Relaxed point defects in Cu2CdGeS4 (I-42m)

Each is one defect in a periodic cell, named by the atoms that it adds and removes. Nearby atoms may have rearranged, and its site needn't be the most stable one. Unless it was free, the lattice is the bulk crystal's, which may come from another functional.

Cu in place of one S atom (Cd6Cu13Ge6S23, charge -3), loosely relaxed in r2SCAN+rVV10:
48
Lattice="2.7386 -8.2158 -5.2046 2.7386 8.2158 -5.2046 8.2158 -2.7386 5.2046" pbc="T T T"
Cu 5.39 -2.702 -7.954
Cu 8.012 -0.312 -7.833
Cu 5.145 2.586 -7.704
S 4.242 -4.193 -6.696
S 6.585 -1.384 -6.506
S 4.044 1.125 -6.46
Cd 8.524 -2.573 -5.349
Cd 2.81 -2.79 -5.197
Ge 5.468 -5.424 -5.121
Ge 5.434 -0.052 -5.127
Cd 8.24 2.703 -5.13
Cd 2.727 2.824 -5.091
Cd 3.208 -7.787 -4.433
S 7.007 -4.013 -4.05
S 12.17 -4.149 -3.915
S 4.26 4.325 -3.852
S 9.822 -1.141 -3.812
S 6.709 1.218 -3.773
S 4.194 -1.277 -3.695
Cu 4.693 -6.243 -3.062
Cu 8.108 -5.478 -2.708
Cu 5.609 -2.804 -2.713
Cu 5.449 2.812 -2.653
Cu 10.859 -2.829 -2.625
Cu 8.25 -0.026 -2.601
Cu 2.68 -0.014 -2.52
S 4.24 -4.39 -1.772
S 6.615 -6.899 -1.696
S 3.995 1.551 -1.455
S 7.064 3.941 -1.507
S 9.41 -4.08 -1.381
S 6.959 -1.499 -1.379
S 9.481 1.502 -1.405
S 9.726 -9.613 -1.174
S 1.284 -1.223 -1.201
Ge 2.781 -2.729 -0.276
Ge 8.302 -8.102 -0.172
Ge 8.226 -2.753 -0.014
Cd 5.375 0.023 -0.008
Ge 8.216 2.731 0.008
S 6.961 -3.957 1.393
S 4.012 -1.537 1.417
S 9.453 -1.498 1.382
S 6.945 1.454 1.398
S 9.501 -6.888 1.48
Cu 8.282 -5.351 2.689
Cu 5.601 -2.596 2.698
Cu 8.172 -0.036 2.655

Cu in place of one S atom (Cd6Cu13Ge6S23, charge -2, atomic moments summing to 0.8 μB), relaxed in r2SCAN+rVV10:
48
Lattice="2.7386 -8.2158 -5.2046 2.7386 8.2158 -5.2046 8.2158 -2.7386 5.2046" pbc="T T T"
Cu 8.095 -0.165 -7.86
Cu 5.339 -2.664 -7.848
Cu 4.984 2.835 -7.571
S 4.245 -4.236 -6.629
S 6.61 -1.25 -6.574
S 4.018 1.19 -6.504
Cd 8.394 -2.638 -5.422
Cd 2.809 -2.754 -5.22
Ge 5.427 0.023 -5.163
Ge 5.501 -5.494 -5.139
Cd 2.68 2.81 -5.026
Cd 3.266 -8.119 -4.651
S 7.022 -4.137 -4.032
S 12.149 -4.159 -3.888
S 4.233 -1.256 -3.751
S 9.683 -1.164 -3.842
S 6.707 1.311 -3.841
S 4.153 4.308 -3.72
Cu 4.328 -6.303 -3.34
Cu 5.642 -2.794 -2.813
Cu 8.195 -5.508 -2.652
Cu 10.841 -2.759 -2.686
Cu 8.153 0.037 -2.602
Cu 5.422 2.787 -2.618
Cu 10.887 2.845 -2.555
Cu 2.7 -0.054 -2.523
S 4.302 -4.514 -2.087
S 6.958 -7.07 -1.511
S 7.056 3.939 -1.512
S 9.442 -4.028 -1.394
S 6.94 -1.514 -1.421
S 3.997 1.487 -1.435
S 9.458 1.471 -1.388
S 1.404 -1.456 -1.306
S 9.625 -9.568 -1.207
Ge 2.837 -2.941 -0.155
Ge 8.267 -8.232 -0.063
Cd 5.49 -5.506 -0.131
Ge 8.194 -2.758 -0.022
Cd 5.394 -0.03 0.015
Ge 8.206 2.729 -0.005
S 6.88 -3.973 1.331
S 9.371 -6.859 1.356
S 9.424 -1.554 1.42
S 3.982 -1.518 1.434
S 6.977 1.436 1.381
Cu 5.563 -2.612 2.658
Cu 8.191 -0.043 2.664

Cu in place of one S atom (Cd6Cu13Ge6S23, charge -4, atomic moments summing to 0.8 μB), relaxed in r2SCAN+rVV10:
48
Lattice="2.7386 -8.2158 -5.2046 2.7386 8.2158 -5.2046 8.2158 -2.7386 5.2046" pbc="T T T"
Cu 5.355 -2.731 -7.938
Cu 7.919 -0.369 -7.837
Cu 5.187 2.491 -7.706
S 4.224 -4.213 -6.651
S 6.534 -1.404 -6.48
S 4.024 1.121 -6.43
Cd 8.563 -2.498 -5.366
Ge 5.509 -5.457 -5.12
Cd 2.802 -2.833 -5.104
Ge 5.426 -0.036 -5.108
Cd 2.72 2.836 -5.081
Cd 3.125 -7.747 -4.47
S 7.06 -4.001 -4.106
S 12.148 -4.156 -3.89
S 9.832 -1.103 -3.791
S 6.744 1.26 -3.817
S 4.237 4.327 -3.829
S 4.213 -1.268 -3.666
Cu 4.703 -6.304 -3.134
Cu 5.658 -2.817 -2.757
Cu 8.148 -5.452 -2.737
Cu 5.466 2.82 -2.664
Cu 10.832 -2.806 -2.623
Cu 8.224 -0.011 -2.594
Cu 2.678 -0.005 -2.5
S 6.578 -6.912 -1.888
S 4.269 -4.432 -1.893
S 4.037 1.539 -1.47
S 7.058 3.949 -1.498
S 9.429 -4.102 -1.355
S 6.956 -1.508 -1.37
S 9.464 1.511 -1.386
S 9.676 -9.588 -1.183
S 1.293 -1.194 -1.158
Ge 2.814 -2.743 -0.284
Ge 8.329 -7.955 -0.153
Cd 5.57 -5.528 -0.065
Ge 8.223 -2.771 -0.007
Cd 5.354 0.002 0.027
Ge 8.202 2.74 0.017
S 6.947 -3.981 1.384
S 9.45 -1.51 1.386
S 6.96 1.439 1.389
S 3.988 -1.531 1.45
S 9.544 -6.863 1.651
Cu 5.59 -2.611 2.692
Cu 8.173 -0.05 2.665
Cu 8.264 -5.314 2.758

Cu in place of one Ge atom (Cd6Cu13Ge5S24, charge -3), relaxed in r2SCAN+rVV10:
48
Lattice="2.7386 -8.2158 -5.2046 2.7386 8.2158 -5.2046 8.2158 -2.7386 5.2046" pbc="T T T"
Cd 5.467 -0.001 -10.302
Cu 5.492 -2.731 -7.79
Cu 8.216 -0.032 -7.831
Cu 5.416 2.755 -7.815
S 6.706 -1.215 -6.678
S 4.257 1.21 -6.675
S 4.213 -4.226 -6.605
Cd 8.108 -2.638 -5.321
Cd 2.863 2.625 -5.295
Ge 5.483 -5.456 -5.207
Cu 5.486 -0.002 -5.194
Ge 10.92 0.014 -5.196
Ge 5.487 5.431 -5.195
Cd 2.841 -2.643 -5.116
Cd 8.124 2.627 -5.092
S 4.244 -6.682 -3.792
S 6.737 -4.208 -3.81
S 12.165 -4.248 -3.759
S 4.249 -1.23 -3.756
S 9.664 -1.24 -3.841
S 4.225 4.212 -3.807
S 6.71 1.213 -3.742
Cu 8.206 -5.477 -2.601
Cu 5.445 -2.733 -2.595
Cu 10.933 -2.693 -2.599
Cu 2.734 -0.036 -2.612
Cu 8.217 0.031 -2.584
Cu 5.516 2.737 -2.607
Cu 10.952 2.748 -2.581
Cu 8.216 5.472 -2.597
S 9.461 -9.468 -1.367
S 6.955 -6.972 -1.417
S 3.987 -4.025 -1.38
S 9.471 -4 -1.4
S 7.014 -1.541 -1.419
S 3.954 1.518 -1.432
S 6.971 4 -1.359
S 1.471 -1.494 -1.333
S 9.498 1.479 -1.342
Cd 5.489 -0.006 -0.123
Ge 8.246 -2.754 0.013
Ge 8.232 2.741 0.001
S 9.447 -6.923 1.346
S 4.034 -1.491 1.34
S 6.964 -3.996 1.384
S 9.47 -1.48 1.408
S 6.939 1.477 1.363
Cu 8.199 0.002 2.605

Cu in place of one Ge atom (Cd6Cu13Ge5S24, charge -2, atomic moments summing to 0.9 μB), relaxed in r2SCAN+rVV10:
48
Lattice="2.7386 -8.2158 -5.2046 2.7386 8.2158 -5.2046 8.2158 -2.7386 5.2046" pbc="T T T"
Cd 5.471 0.002 -10.317
Cu 5.503 -2.722 -7.808
Cu 8.208 -0.028 -7.839
Cu 5.417 2.749 -7.812
S 6.683 -1.189 -6.683
S 4.27 1.195 -6.682
S 4.221 -4.223 -6.61
Cd 8.108 -2.634 -5.309
Cd 2.856 2.622 -5.281
Ge 5.489 -5.451 -5.215
Cu 5.48 0.006 -5.196
Ge 10.937 0.013 -5.202
Ge 5.482 5.44 -5.193
Cd 2.827 -2.658 -5.125
Cd 8.147 2.643 -5.099
S 4.248 -6.672 -3.802
S 6.735 -4.203 -3.815
S 12.161 -4.25 -3.778
S 4.242 -1.237 -3.759
S 9.669 -1.237 -3.837
S 4.226 4.208 -3.802
S 6.722 1.222 -3.742
Cu 8.2 -5.473 -2.603
Cu 5.434 -2.746 -2.594
Cu 10.934 -2.692 -2.604
Cu 2.734 -0.04 -2.603
Cu 8.218 0.023 -2.579
Cu 5.522 2.741 -2.601
Cu 10.95 2.744 -2.582
Cu 8.216 5.467 -2.6
S 9.463 -9.47 -1.374
S 6.959 -6.975 -1.41
S 3.983 -4.022 -1.369
S 9.469 -4 -1.396
S 7 -1.542 -1.416
S 3.961 1.512 -1.428
S 6.967 4.005 -1.356
S 1.471 -1.497 -1.338
S 9.499 1.474 -1.346
Cd 5.486 -0.009 -0.099
Ge 8.242 -2.753 0.009
Ge 8.222 2.731 -0.001
S 9.451 -6.934 1.364
S 6.971 -3.991 1.389
S 4.021 -1.492 1.359
S 9.474 -1.487 1.405
S 6.941 1.48 1.372
Cu 8.205 0.001 2.602

Cd in place of one S atom (Cd7Cu12Ge6S23, charge +2), relaxed in r2SCAN+rVV10:
48
Lattice="2.7386 -8.2158 -5.2046 2.7386 8.2158 -5.2046 8.2158 -2.7386 5.2046" pbc="T T T"
Cu 5.467 -2.751 -7.832
Cu 8.512 -0.342 -7.416
Cu 5.111 3.021 -7.428
S 4.267 -4.235 -6.625
S 6.677 -1.231 -6.629
S 4.224 1.197 -6.614
Cd 2.822 -2.675 -5.276
Ge 5.464 -5.502 -5.205
Cd 8.261 -2.72 -5.203
Cd 2.734 2.776 -5.195
Ge 5.513 0.04 -5.141
S 6.721 -4.208 -3.851
S 12.188 -4.229 -3.773
S 4.261 -1.216 -3.796
S 9.726 -1.196 -3.789
S 6.765 1.285 -3.774
S 4.259 4.255 -3.797
Cd 4.07 -6.893 -3.361
Cu 8.21 -5.439 -2.697
Cu 5.498 -2.759 -2.631
Cu 10.902 -2.742 -2.607
Cu 8.23 0.025 -2.563
Cu 2.788 0.052 -2.599
Cu 5.523 2.783 -2.594
S 9.495 -9.368 -1.416
S 7.02 -6.915 -1.38
S 4.015 -3.96 -1.37
S 9.444 -3.989 -1.413
S 1.585 -1.462 -1.408
S 6.993 -1.513 -1.422
S 4.012 1.548 -1.426
S 9.494 1.539 -1.409
S 7.019 4.023 -1.402
Cd 10.746 5.274 -0.254
Cd 5.535 0.049 -0.09
Ge 8.253 -8.185 0.041
Ge 2.766 -2.704 0.049
Ge 8.254 -2.71 -0.004
Ge 8.216 2.733 -0.002
Cd 5.532 -5.429 0.07
S 9.514 -6.879 1.362
S 7.015 -3.931 1.423
S 9.502 -1.477 1.397
S 4.064 -1.443 1.371
S 6.981 1.498 1.383
Cu 8.272 -5.425 2.616
Cu 5.525 -2.68 2.623
Cu 8.27 0.034 2.571

Cd in place of one S atom (Cd7Cu12Ge6S23, charge -2), loosely relaxed in r2SCAN+rVV10:
48
Lattice="2.7386 -8.2158 -5.2046 2.7386 8.2158 -5.2046 8.2158 -2.7386 5.2046" pbc="T T T"
Cd 5.491 0.092 -10.115
Cu 5.481 -2.719 -7.921
Cu 4.947 2.764 -7.505
Cu 8.44 -0.324 -7.242
S 4.327 -4.212 -6.633
S 6.608 -1.277 -6.543
S 3.996 1.138 -6.391
Cd 8.429 -2.608 -5.339
Ge 5.649 -5.52 -5.209
Cd 2.87 -2.785 -5.202
Cd 8.223 2.776 -5.156
Ge 5.43 -0.019 -5.09
Cd 2.741 2.916 -5.033
S 7.037 -4.103 -4
S 4.336 4.421 -3.906
S 12.081 -4.256 -3.788
S 9.768 -1.175 -3.77
S 6.759 1.233 -3.794
S 4.235 -1.3 -3.678
Cd 4.265 -6.737 -3.341
Cu 5.533 2.889 -2.767
Cu 8.233 -5.472 -2.661
Cu 5.572 -2.907 -2.738
Cu 10.842 -2.793 -2.58
Cu 2.711 0.026 -2.574
Cu 8.191 -0.032 -2.543
S 4.261 -4.62 -1.922
S 4.107 1.563 -1.594
S 7.06 4.009 -1.512
S 6.93 -1.563 -1.419
S 1.324 -1.306 -1.369
S 9.441 1.5 -1.392
S 9.546 -9.413 -1.334
S 7.047 -6.919 -1.321
S 9.437 -4.058 -1.309
Ge 2.976 -2.613 -0.305
Cd 5.41 0.027 -0.082
Ge 8.21 -2.72 0.014
Ge 8.168 2.741 -0.018
Ge 8.324 -8.167 0.05
S 6.944 1.445 1.349
S 6.888 -3.879 1.408
S 9.447 -1.458 1.388
S 9.445 -6.837 1.461
S 3.952 -1.28 1.465
Cu 8.141 -5.354 2.642
Cu 5.468 -2.512 2.599
Cu 8.253 0.064 2.619

Cd in place of one S atom (Cd7Cu12Ge6S23, charge +1, atomic moments summing to 0.7 μB), loosely relaxed in r2SCAN+rVV10:
48
Lattice="2.7386 -8.2158 -5.2046 2.7386 8.2158 -5.2046 8.2158 -2.7386 5.2046" pbc="T T T"
Cu 5.48 -2.727 -7.87
Cu 8.48 -0.349 -7.428
Cu 5.101 2.987 -7.442
S 4.304 -4.213 -6.635
S 6.677 -1.267 -6.583
S 4.186 1.197 -6.557
Cd 2.848 -2.695 -5.286
Ge 5.496 -5.473 -5.153
Cd 8.301 -2.713 -5.198
Cd 2.72 2.78 -5.158
Ge 5.508 0.026 -5.136
S 12.143 -4.255 -3.786
S 6.794 -4.146 -3.835
S 4.249 -1.217 -3.783
S 9.744 -1.185 -3.785
S 6.768 1.283 -3.786
S 4.273 4.265 -3.809
Cd 4.025 -6.933 -3.437
Cu 8.222 -5.441 -2.671
Cu 5.506 -2.741 -2.624
Cu 10.91 -2.741 -2.609
Cu 8.229 0.023 -2.566
Cu 2.784 0.063 -2.598
Cu 5.527 2.792 -2.606
S 9.497 -9.391 -1.422
S 7.014 -6.932 -1.4
S 4.011 -3.974 -1.402
S 9.458 -3.991 -1.392
S 1.562 -1.463 -1.425
S 6.998 -1.504 -1.406
S 9.49 1.528 -1.403
S 4.02 1.571 -1.439
S 7.029 4.018 -1.417
Cd 5.498 0.054 -0.108
Cd 10.811 5.333 -0.126
Ge 8.265 -8.194 0.02
Cd 5.528 -5.44 0.036
Ge 2.759 -2.702 0.01
Ge 8.259 -2.71 0.003
Ge 8.197 2.72 -0.002
S 9.517 -6.887 1.352
S 7.006 -3.944 1.408
S 9.474 -1.469 1.425
S 4.048 -1.449 1.358
S 6.955 1.479 1.374
Cu 8.263 -5.437 2.61
Cu 5.525 -2.679 2.602
Cu 8.26 0.07 2.597

Cd in place of one S atom (Cd7Cu12Ge6S23, charge -1, atomic moments summing to 0.8 μB), loosely relaxed in r2SCAN+rVV10:
48
Lattice="2.7386 -8.2158 -5.2046 2.7386 8.2158 -5.2046 8.2158 -2.7386 5.2046" pbc="T T T"
Cd 5.601 0.041 -10.182
Cu 5.415 -2.661 -7.905
Cu 8.444 -0.323 -7.4
Cu 4.928 2.905 -7.413
S 4.318 -4.199 -6.646
S 6.633 -1.247 -6.572
S 4.026 1.17 -6.432
Cd 8.433 -2.603 -5.358
Cd 2.856 -2.74 -5.232
Ge 5.597 -5.429 -5.144
Ge 5.457 0.014 -5.117
Cd 2.685 2.842 -5.032
S 7.036 -4.069 -3.977
S 12.095 -4.207 -3.838
S 9.76 -1.157 -3.792
S 6.743 1.28 -3.794
S 4.234 4.331 -3.78
S 4.255 -1.264 -3.725
Cd 4.173 -6.657 -3.315
Cu 8.241 -5.466 -2.674
Cu 5.591 -2.831 -2.737
Cu 5.478 2.82 -2.659
Cu 10.853 -2.769 -2.607
Cu 2.746 0.007 -2.564
Cu 8.202 0.009 -2.572
S 4.226 -4.44 -1.854
S 4.032 1.552 -1.479
S 7.055 3.984 -1.501
S 7.051 -6.954 -1.397
S 6.961 -1.522 -1.416
S 1.451 -1.43 -1.387
S 9.463 1.498 -1.387
S 9.562 -9.453 -1.339
S 9.446 -4.03 -1.346
Ge 2.838 -2.796 -0.141
Cd 5.436 0.024 -0.064
Ge 8.324 -8.19 0.016
Cd 5.52 -5.473 0.015
Ge 8.215 -2.727 0.004
Ge 8.179 2.731 -0.018
S 9.447 -6.833 1.41
S 6.916 -3.917 1.394
S 9.445 -1.508 1.427
S 3.992 -1.414 1.39
S 6.965 1.444 1.361
Cu 8.161 -5.368 2.645
Cu 5.499 -2.569 2.608
Cu 8.256 0.042 2.626

Cd in place of one Ge atom (Cd7Cu12Ge5S24, charge -2), loosely relaxed in r2SCAN+rVV10:
48
Lattice="2.7386 -8.2158 -5.2046 2.7386 8.2158 -5.2046 8.2158 -2.7386 5.2046" pbc="T T T"
Cd 5.447 0.005 -10.309
Cu 5.456 -2.793 -7.859
S 6.831 -1.347 -6.819
S 4.117 1.347 -6.8
S 4.216 -4.241 -6.617
Cd 8.14 -2.699 -5.273
Ge 5.478 -5.461 -5.209
Cd 2.789 -2.693 -5.179
Cd 5.487 0 -5.204
Ge 10.917 0.013 -5.216
Cd 2.803 2.661 -5.232
Ge 5.495 5.428 -5.19
Cd 8.21 2.686 -5.132
S 9.639 -1.221 -3.866
S 4.236 -6.683 -3.804
S 6.73 -4.226 -3.805
S 12.158 -4.24 -3.755
S 4.249 4.182 -3.815
S 4.112 -1.367 -3.624
S 6.845 1.354 -3.618
Cu 5.53 -8.213 -2.695
Cu 2.701 -5.405 -2.678
Cu 10.866 -2.717 -2.651
Cu 8.213 -5.486 -2.615
Cu 10.95 2.754 -2.58
Cu 5.483 -2.788 -2.535
Cu 2.671 -0.023 -2.534
Cu 8.271 0.014 -2.527
Cu 5.499 2.781 -2.523
S 9.461 -9.463 -1.371
S 6.959 -6.969 -1.433
S 3.979 -4.051 -1.367
S 9.457 -4 -1.412
S 7.025 -1.535 -1.417
S 3.954 1.51 -1.422
S 1.442 -1.515 -1.296
S 9.516 1.502 -1.322
S 7.005 4.024 -1.34
Cd 5.504 -0.001 -0.117
Ge 8.254 -2.75 0.013
Ge 8.234 2.743 0.012
S 9.415 -6.906 1.328
S 4.062 -1.499 1.319
S 6.986 -3.971 1.399
S 9.463 -1.485 1.426
S 6.949 1.478 1.362
Cu 5.487 -2.733 2.605
Cu 8.188 0.002 2.605

Cd in place of one Ge atom (Cd7Cu12Ge5S24, charge -1, atomic moments summing to 0.9 μB), loosely relaxed in r2SCAN+rVV10:
48
Lattice="2.7386 -8.2158 -5.2046 2.7386 8.2158 -5.2046 8.2158 -2.7386 5.2046" pbc="T T T"
Cd 5.45 0.011 -10.315
Cu 5.462 -2.782 -7.858
S 6.826 -1.337 -6.816
S 4.123 1.34 -6.791
S 4.219 -4.237 -6.615
Cd 8.142 -2.705 -5.281
Ge 5.483 -5.454 -5.209
Cd 2.786 -2.695 -5.182
Cd 5.487 -0.005 -5.19
Cd 2.796 2.667 -5.231
Ge 5.492 5.434 -5.185
Cd 8.223 2.693 -5.137
S 9.637 -1.221 -3.869
S 4.24 -6.676 -3.807
S 6.729 -4.214 -3.802
S 12.154 -4.238 -3.763
S 4.247 4.18 -3.807
S 4.113 -1.369 -3.621
S 6.857 1.354 -3.618
Cu 5.522 -8.218 -2.7
Cu 2.688 -5.417 -2.677
Cu 8.209 -5.481 -2.616
Cu 10.869 -2.703 -2.647
Cu 10.951 2.752 -2.584
Cu 5.462 -2.802 -2.523
Cu 2.67 -0.031 -2.531
Cu 8.276 0.011 -2.529
Cu 5.506 2.776 -2.534
S 9.461 -9.465 -1.378
S 6.959 -6.971 -1.434
S 3.966 -4.06 -1.358
S 9.457 -3.996 -1.41
S 7.018 -1.54 -1.418
S 3.954 1.51 -1.422
S 1.441 -1.518 -1.295
S 9.513 1.506 -1.328
S 7.009 4.022 -1.35
Cd 5.501 -0.002 -0.112
Ge 8.188 -8.203 -0.019
Ge 8.258 -2.744 0.015
Ge 8.224 2.737 0.014
S 9.417 -6.91 1.333
S 4.059 -1.497 1.325
S 6.994 -3.97 1.4
S 9.472 -1.486 1.427
S 6.944 1.476 1.367
Cu 5.491 -2.736 2.592
Cu 8.194 0.002 2.602

Ge in place of one S atom (Cd6Cu12Ge7S23, charge -2), loosely relaxed in r2SCAN+rVV10:
48
Lattice="2.7386 -8.2158 -5.2046 2.7386 8.2158 -5.2046 8.2158 -2.7386 5.2046" pbc="T T T"
Cu 5.459 -2.699 -7.887
Cu 8.279 -0.153 -7.766
Cu 5.315 2.797 -7.774
S 4.287 -4.21 -6.662
S 6.707 -1.309 -6.568
S 4.157 1.22 -6.539
Cd 2.798 -2.814 -5.216
Cd 8.279 -2.73 -5.174
Ge 5.482 -0.021 -5.207
Cd 2.881 -8.095 -5.103
Ge 5.388 -5.576 -5.125
Cd 2.728 2.768 -5.147
S 6.78 -4.196 -3.861
S 12.179 -4.21 -3.876
S 6.762 1.253 -3.862
S 4.226 -1.244 -3.804
S 9.755 -1.218 -3.809
S 4.254 4.29 -3.847
Ge 4.204 -6.747 -3.484
Cu 5.511 2.773 -2.676
Cu 8.166 -5.484 -2.597
Cu 5.476 -2.782 -2.63
Cu 10.946 -2.767 -2.611
Cu 2.753 0.032 -2.589
Cu 8.202 -0.021 -2.62
Cu 10.865 2.799 -2.555
Cu 8.27 5.419 -2.596
S 4.018 1.561 -1.473
S 9.472 -9.491 -1.424
S 6.991 -7.063 -1.423
S 3.909 -3.974 -1.445
S 9.467 -4.018 -1.393
S 1.482 -1.478 -1.441
S 6.954 -1.51 -1.407
S 9.431 1.479 -1.386
S 6.984 3.967 -1.42
Cd 5.463 -5.502 -0.184
Cd 5.406 0.042 -0.051
Ge 8.306 -8.198 -0.001
Ge 2.774 -2.663 -0.031
Ge 8.227 -2.746 -0.02
Ge 8.185 2.725 0.022
S 6.934 -4.015 1.305
S 9.415 -6.871 1.446
S 4.07 -1.523 1.415
S 9.433 -1.498 1.411
S 6.93 1.472 1.394
Cu 8.217 0.024 2.637

Ge in place of one S atom (Cd6Cu12Ge7S23, charge -1, atomic moments summing to 0.7 μB), loosely relaxed in r2SCAN+rVV10:
48
Lattice="2.7386 -8.2158 -5.2046 2.7386 8.2158 -5.2046 8.2158 -2.7386 5.2046" pbc="T T T"
Cu 5.438 -2.732 -7.886
Cu 8.276 -0.186 -7.626
Cu 5.291 2.79 -7.637
S 4.268 -4.229 -6.647
S 6.667 -1.33 -6.561
S 4.142 1.187 -6.536
Cd 2.802 -2.757 -5.248
Cd 8.294 -2.737 -5.19
Ge 5.475 -0.02 -5.181
Cd 2.714 2.774 -5.151
Cd 2.855 -8.108 -5.127
Ge 5.419 -5.548 -5.149
S 6.785 -4.19 -3.868
S 12.186 -4.221 -3.883
S 4.225 -1.242 -3.784
S 9.752 -1.215 -3.811
S 6.751 1.252 -3.842
S 4.255 4.282 -3.843
Ge 4.194 -6.765 -3.49
Cu 5.505 2.777 -2.66
Cu 8.177 -5.49 -2.63
Cu 5.49 -2.781 -2.635
Cu 10.938 -2.783 -2.637
Cu 2.739 0.024 -2.584
Cu 8.204 -0.017 -2.618
Cu 10.909 2.755 -2.609
S 4.003 1.559 -1.469
S 9.468 -9.491 -1.434
S 7.013 -7.024 -1.392
S 3.952 -3.957 -1.406
S 9.451 -4.013 -1.411
S 1.464 -1.487 -1.444
S 6.965 -1.515 -1.415
S 9.443 1.482 -1.409
S 6.997 3.985 -1.445
Cd 5.476 -5.495 -0.108
Cd 5.45 0.05 -0.086
Ge 8.303 -8.225 -0.004
Ge 2.738 -2.666 -0.036
Ge 8.231 -2.743 -0.019
Ge 8.198 2.734 -0.01
S 6.95 -3.997 1.338
S 9.482 -6.923 1.409
S 4.013 -1.455 1.376
S 9.439 -1.495 1.409
S 6.947 1.477 1.367
Cu 5.494 -2.735 2.55
Cu 8.207 0.024 2.623

Ge in place of one Cu atom (Cd6Cu11Ge7S24, charge +3), loosely relaxed in r2SCAN+rVV10:
48
Lattice="2.7386 -8.2158 -5.2046 2.7386 8.2158 -5.2046 8.2158 -2.7386 5.2046" pbc="T T T"
Cu 5.45 -2.752 -7.807
Cu 8.227 -0.019 -7.76
Ge 5.47 2.733 -7.796
S 4.197 -4.249 -6.625
S 6.72 -1.268 -6.608
S 4.197 1.251 -6.597
Cd 2.815 -2.646 -5.279
Ge 10.925 -0.118 -5.266
Ge 5.522 -5.382 -5.246
Cd 8.243 -2.771 -5.207
Ge 5.58 -0.038 -5.148
Cd 8.312 2.66 -5.147
Ge 5.395 5.514 -5.129
S 4.214 -6.74 -3.794
S 6.734 -4.234 -3.778
S 12.186 -4.238 -3.787
S 4.231 -1.194 -3.795
S 9.678 -1.22 -3.793
S 6.716 1.292 -3.783
S 4.219 4.21 -3.771
Cu 8.26 -5.469 -2.63
Cu 5.48 -2.739 -2.641
Cu 10.925 -2.716 -2.624
Cu 2.732 0.013 -2.59
Cu 8.17 0.012 -2.591
Cu 8.216 5.457 -2.609
Cu 5.456 2.724 -2.543
S 9.484 -9.484 -1.444
S 7.037 -6.975 -1.422
S 4.005 -3.988 -1.4
S 9.462 -3.97 -1.413
S 1.514 -1.5 -1.414
S 6.946 -1.51 -1.409
S 3.947 1.489 -1.37
S 9.446 1.504 -1.425
S 6.978 3.973 -1.409
Cd 10.879 5.389 -0.059
Ge 8.214 -2.733 -0.012
Cd 5.494 0.011 0.004
Ge 8.211 2.739 -0.006
Cd 10.846 0.075 0.076
S 9.489 -6.966 1.383
S 6.987 -3.992 1.387
S 3.989 -1.496 1.398
S 9.464 -1.523 1.402
S 6.985 1.49 1.382
Cu 8.229 -5.463 2.626
Cu 8.216 -0.016 2.55

Ge in place of one Cu atom (Cd6Cu11Ge7S24, charge +2, atomic moments summing to 0.8 μB), relaxed in r2SCAN+rVV10:
48
Lattice="2.7386 -8.2158 -5.2046 2.7386 8.2158 -5.2046 8.2158 -2.7386 5.2046" pbc="T T T"
Cu 5.457 -2.755 -7.809
Cu 8.212 -0.035 -7.752
Ge 5.458 2.735 -7.804
S 4.219 -4.263 -6.628
S 6.703 -1.268 -6.599
S 4.113 1.138 -6.515
Ge 5.532 -5.439 -5.262
Cd 2.806 -2.661 -5.299
Ge 10.911 -0.052 -5.254
Cd 8.236 -2.758 -5.206
Ge 5.527 -0.053 -5.142
Cd 8.289 2.684 -5.125
Ge 5.449 5.521 -5.141
S 4.298 -6.821 -3.891
S 6.729 -4.245 -3.803
S 12.201 -4.246 -3.806
S 4.226 -1.246 -3.778
S 9.69 -1.222 -3.8
S 6.716 1.259 -3.783
S 4.24 4.231 -3.786
Cu 10.91 -2.762 -2.651
Cu 8.215 -5.499 -2.63
Cu 5.535 -2.718 -2.632
Cu 2.739 0.003 -2.592
Cu 8.203 0.018 -2.587
Cu 5.486 2.749 -2.574
Cu 10.929 2.782 -2.572
Cu 8.212 5.485 -2.581
S 9.467 -9.447 -1.419
S 6.971 -6.973 -1.42
S 9.429 -3.993 -1.432
S 1.521 -1.513 -1.415
S 6.984 -1.487 -1.393
S 3.994 1.491 -1.419
S 9.459 1.503 -1.401
S 6.986 3.98 -1.4
S 4.097 -3.901 -1.325
Cd 10.89 5.402 -0.08
Ge 8.224 -2.74 -0.006
Cd 5.489 0.005 -0.001
Ge 8.208 2.73 0.002
Cd 10.877 0.055 0.084
S 9.382 -6.855 1.302
S 6.965 -3.952 1.405
S 3.997 -1.478 1.421
S 9.46 -1.523 1.416
S 6.974 1.488 1.392
Cu 8.214 -0.012 2.564

Ge in place of one Cd atom (Cd5Cu12Ge7S24, charge +2), relaxed in r2SCAN+rVV10:
48
Lattice="2.7386 -8.2158 -5.2046 2.7386 8.2158 -5.2046 8.2158 -2.7386 5.2046" pbc="T T T"
Cu 5.451 -2.676 -7.817
Cu 8.154 0.005 -7.803
Cu 5.468 2.699 -7.842
S 4.218 -4.234 -6.649
S 4.236 1.23 -6.589
S 6.714 -1.253 -6.543
Ge 5.474 -5.489 -5.286
Cd 2.746 -2.727 -5.216
Ge 5.47 0.013 -5.163
Cd 2.748 2.739 -5.206
Cd 8.172 -2.794 -5.146
Ge 10.941 -0.019 -5.135
Ge 5.488 5.471 -5.132
S 4.108 -6.839 -3.897
S 12.325 -4.102 -3.883
S 6.627 -4.309 -3.767
S 9.696 -1.269 -3.78
S 4.207 -1.242 -3.785
S 6.739 1.276 -3.805
S 4.213 4.251 -3.774
Cu 8.192 -5.494 -2.613
Cu 10.988 -2.765 -2.62
Cu 5.467 -2.733 -2.585
Cu 2.7 -0.01 -2.593
Cu 8.213 0.01 -2.602
Cu 5.475 2.747 -2.595
S 7.017 -7.051 -1.437
S 9.467 -4.002 -1.449
S 3.906 -3.945 -1.435
S 6.976 -1.496 -1.42
S 3.994 1.465 -1.412
S 9.502 1.511 -1.436
S 6.976 4.006 -1.393
S 9.581 -9.579 -1.32
S 1.396 -1.375 -1.312
Cd 5.469 -5.488 -0.079
Ge 8.253 2.744 -0.069
Ge 8.238 -2.738 -0.044
Ge 0.005 -0.003 -0.01
Cd 5.539 0.018 0.015
S 6.963 -3.99 1.321
S 9.465 -6.953 1.407
S 4.007 -1.465 1.422
S 9.457 -1.496 1.37
S 7.04 1.553 1.413
Cu 8.247 -5.395 2.592
Cu 5.526 -2.726 2.595
Cu 8.192 -0.037 2.605
